Relaxed structures from a DFT study of these cases:
- Re (P63/mmc)
- pseudomorphic Re on Au(111)

They can include metastable forms and reference structures, such as a clean host or a free molecule. Learned potentials proposed many of the starting structures, and made any amorphous part.

Whole layers (Au8Re), relaxed in r2SCAN+rVV10 with the first 2 atoms held:
9
Lattice="2.8996 0 0 1.4498 2.5112 0 0 0 38.6" pbc="T T F"
Au 1.45 0.837 2
Au 2.9 1.674 4.367
Au 2.9 0.003 6.729
Au 1.45 0.843 9.101
Au 2.9 1.683 11.473
Au 2.9 0.012 13.849
Au 1.45 0.851 16.226
Au 2.9 1.688 18.596
Re 2.9 0.013 20.79

Whole layers (Au8Re), relaxed in r2SCAN+rVV10 with the first 2 atoms held:
9
Lattice="2.8996 0 0 1.4498 2.5112 0 0 0 38.6" pbc="T T F"
Au 1.45 0.837 2
Au 2.9 1.674 4.367
Au 4.348 2.511 6.728
Au 1.448 0.836 9.1
Au 2.899 1.673 11.472
Au 1.45 2.51 13.847
Au 1.449 0.837 16.223
Au 2.902 1.674 18.615
Re 1.454 0.837 20.824

Whole layers (Au8Re), relaxed in PBEsol with the first 2 atoms held:
9
Lattice="2.8872 0 0 1.4436 2.5004 0 0 0 38.4352" pbc="T T F"
Au 1.444 0.834 1.992
Au 2.887 1.667 4.349
Au 1.444 2.498 6.697
Au 1.444 0.83 9.058
Au 2.888 1.662 11.419
Au 1.445 2.494 13.782
Au 1.445 0.826 16.148
Au 2.889 1.657 18.511
Re 1.445 2.49 20.699

Whole layers (Au8Re), relaxed in rev-vdW-DF2 with the first 2 atoms held:
9
Lattice="2.9225 0 0 1.4612 2.5309 0 0 0 38.9042" pbc="T T F"
Au 1.461 0.844 2.016
Au 2.922 1.687 4.402
Au 2.922 0.002 6.782
Au 1.461 0.848 9.174
Au 2.922 1.694 11.567
Au 2.923 0.009 13.963
Au 1.461 0.854 16.36
Au 2.923 1.697 18.75
Re 2.923 0.01 20.952

Whole layers (Au8Re), relaxed in RPBE with the first 2 atoms held:
9
Lattice="2.9686 0 0 1.4843 2.5709 0 0 0 39.5179" pbc="T T F"
Au 1.484 0.857 2.048
Au 2.969 1.714 4.471
Au 2.969 0.002 6.887
Au 1.484 0.861 9.316
Au 2.969 1.719 11.745
Au 2.969 0.007 14.18
Au 1.484 0.865 16.617
Au 2.969 1.722 19.043
Re 2.969 0.008 21.249

Whole layers (Au8Re2), relaxed in r2SCAN+rVV10 with the first 2 atoms held:
10
Lattice="2.8996 0 0 1.4498 2.5112 0 0 0 38.6" pbc="T T F"
Au 1.45 0.837 2
Au 2.9 1.674 4.367
Au 1.45 2.509 6.73
Au 1.449 0.834 9.105
Au 2.898 1.67 11.478
Au 1.448 2.506 13.854
Au 1.448 0.83 16.231
Au 2.898 1.665 18.598
Re 1.449 2.5 20.949
Re 1.449 0.826 22.918

Whole layers (Au8Re2), relaxed in r2SCAN+rVV10 with the first 2 atoms held:
10
Lattice="2.8996 0 0 1.4498 2.5112 0 0 0 38.6" pbc="T T F"
Au 1.45 0.837 2
Au 2.9 1.674 4.367
Au 2.9 0.003 6.729
Au 1.45 0.844 9.104
Au 2.899 1.683 11.475
Au 2.898 0.01 13.853
Au 1.447 0.846 16.239
Au 2.896 1.682 18.608
Re 2.896 0.007 20.884
Re 2.896 1.681 22.836

Whole layers (Au8Re2), relaxed in PBEsol with the first 2 atoms held:
10
Lattice="2.8872 0 0 1.4436 2.5004 0 0 0 38.4352" pbc="T T F"
Au 1.444 0.834 1.992
Au 2.887 1.667 4.349
Au 4.325 2.492 6.699
Au 1.431 0.816 9.062
Au 2.869 1.64 11.422
Au 4.307 2.467 13.788
Au 1.414 0.794 16.161
Au 2.854 1.624 18.524
Re 4.298 2.458 20.795
Re 2.854 1.624 22.754

Whole layers (Au8Re2), relaxed in rev-vdW-DF2 with the first 2 atoms held:
10
Lattice="2.9225 0 0 1.4612 2.5309 0 0 0 38.9042" pbc="T T F"
Au 1.461 0.844 2.016
Au 2.922 1.687 4.402
Au 0 0 6.78
Au 1.461 0.844 9.172
Au 2.923 1.688 11.562
Au 0.001 0 13.957
Au 1.462 0.844 16.361
Au 2.924 1.687 18.752
Re 0.002 0 21.037
Re 2.924 1.687 22.995

Whole layers (Au8Re2), relaxed in RPBE with the first 2 atoms held:
10
Lattice="2.9686 0 0 1.4843 2.5709 0 0 0 39.5179" pbc="T T F"
Au 1.484 0.857 2.048
Au 2.969 1.714 4.471
Au 0.002 0 6.888
Au 1.488 0.857 9.32
Au 2.974 1.714 11.748
Au 0.007 0 14.183
Au 1.493 0.857 16.63
Au 2.977 1.714 19.059
Re 1.493 2.57 21.358
Re 2.977 1.713 23.309

Whole layers (Au8Re3), relaxed in r2SCAN+rVV10 with the first 2 atoms held:
11
Lattice="2.8996 0 0 1.4498 2.5112 0 0 0 38.6" pbc="T T F"
Au 1.45 0.837 2
Au 2.9 1.674 4.367
Au 1.451 2.508 6.729
Au 1.453 0.83 9.103
Au 2.904 1.664 11.475
Au 1.455 2.499 13.854
Au 1.456 0.822 16.236
Au 2.906 1.659 18.6
Re 1.456 2.496 20.854
Re 2.906 1.658 22.93
Re 1.456 2.496 24.987

Whole layers (Au8Re3), relaxed in r2SCAN+rVV10 with the first 2 atoms held:
11
Lattice="2.8996 0 0 1.4498 2.5112 0 0 0 38.6" pbc="T T F"
Au 1.45 0.837 2
Au 2.9 1.674 4.367
Au 0.008 0.008 6.729
Au 1.467 0.853 9.103
Au 2.926 1.696 11.475
Au 0.036 0.026 13.853
Au 1.495 0.865 16.233
Au 2.95 1.699 18.598
Re 0.052 0.026 20.851
Re 2.96 1.786 22.944
Re 1.503 0.86 24.995

Whole layers (Au8Re3), relaxed in PBEsol with the first 2 atoms held:
11
Lattice="2.8872 0 0 1.4436 2.5004 0 0 0 38.4352" pbc="T T F"
Au 1.444 0.834 1.992
Au 2.887 1.667 4.349
Au 1.449 2.49 6.698
Au 1.454 0.813 9.059
Au 2.903 1.639 11.419
Au 1.463 2.467 13.786
Au 1.464 0.799 16.156
Au 2.907 1.633 18.514
Re 1.462 2.467 20.761
Re 2.905 1.634 22.85
Re 1.461 2.468 24.909

Whole layers (Au8Re3), relaxed in rev-vdW-DF2 with the first 2 atoms held:
11
Lattice="2.9225 0 0 1.4612 2.5309 0 0 0 38.9042" pbc="T T F"
Au 1.461 0.844 2.016
Au 2.922 1.687 4.402
Au 2.922 0.001 6.781
Au 1.461 0.844 9.172
Au 2.922 1.688 11.562
Au 1.461 2.53 13.959
Au 1.461 0.842 16.359
Au 2.923 1.685 18.745
Re 1.462 2.528 21.008
Re 2.923 1.684 23.091
Re 1.462 2.528 25.15

Whole layers (Au8Re3), relaxed in RPBE with the first 2 atoms held:
11
Lattice="2.9686 0 0 1.4843 2.5709 0 0 0 39.5179" pbc="T T F"
Au 1.484 0.857 2.048
Au 2.969 1.714 4.471
Au 0.002 0.001 6.888
Au 1.488 0.86 9.319
Au 2.974 1.718 11.748
Au 0.006 0.005 14.184
Au 1.491 0.862 16.626
Au 2.975 1.719 19.048
Re 0.006 0.005 21.324
Re 2.974 1.72 23.396
Re 0.006 0.005 25.447

Whole layers (Au8Re), relaxed in r2SCAN+rVV10 with the first 2 atoms held:
9
Lattice="2.8996 0 0 1.4498 2.5112 0 0 0 38.6" pbc="T T F"
Au 1.45 0.837 2
Au 2.9 1.674 4.367
Au 2.9 0.009 6.731
Au 1.45 0.856 9.105
Au 2.9 1.702 11.481
Au 2.9 0.037 13.869
Au 1.45 0.878 16.221
Re 2.9 1.716 18.419
Au 2.9 0.041 20.661

Whole layers (Au8Re), relaxed in r2SCAN+rVV10 with the first 2 atoms held:
9
Lattice="2.8996 0 0 1.4498 2.5112 0 0 0 38.6" pbc="T T F"
Au 1.45 0.837 2
Au 2.9 1.674 4.367
Au 2.898 0.001 6.73
Au 1.447 0.839 9.104
Au 2.895 1.677 11.481
Au 2.893 0.003 13.868
Au 1.443 0.84 16.22
Re 2.892 1.677 18.409
Au 1.442 0.84 20.636

Whole layers (Au8Re), relaxed in PBEsol with the first 2 atoms held:
9
Lattice="2.8872 0 0 1.4436 2.5004 0 0 0 38.4352" pbc="T T F"
Au 1.444 0.834 1.992
Au 2.887 1.667 4.349
Au 2.887 0 6.699
Au 1.443 0.834 9.061
Au 2.886 1.668 11.426
Au 2.886 0.001 13.799
Au 1.442 0.834 16.147
Re 2.886 1.668 18.332
Au 1.442 0.834 20.551

Whole layers (Au8Re), relaxed in rev-vdW-DF2 with the first 2 atoms held:
9
Lattice="2.9225 0 0 1.4612 2.5309 0 0 0 38.9042" pbc="T T F"
Au 1.461 0.844 2.016
Au 2.922 1.687 4.402
Au 2.92 0.001 6.782
Au 1.456 0.846 9.174
Au 2.914 1.691 11.57
Au 2.912 0.004 13.976
Au 1.448 0.848 16.346
Re 2.909 1.692 18.543
Au 1.447 0.849 20.775

Whole layers (Au8Re), relaxed in RPBE with the first 2 atoms held:
9
Lattice="2.9686 0 0 1.4843 2.5709 0 0 0 39.5179" pbc="T T F"
Au 1.484 0.857 2.048
Au 2.969 1.714 4.471
Au 2.965 0.004 6.889
Au 1.477 0.864 9.32
Au 2.958 1.725 11.759
Au 2.954 0.014 14.211
Au 1.468 0.874 16.615
Re 2.951 1.732 18.817
Au 1.466 0.875 21.058
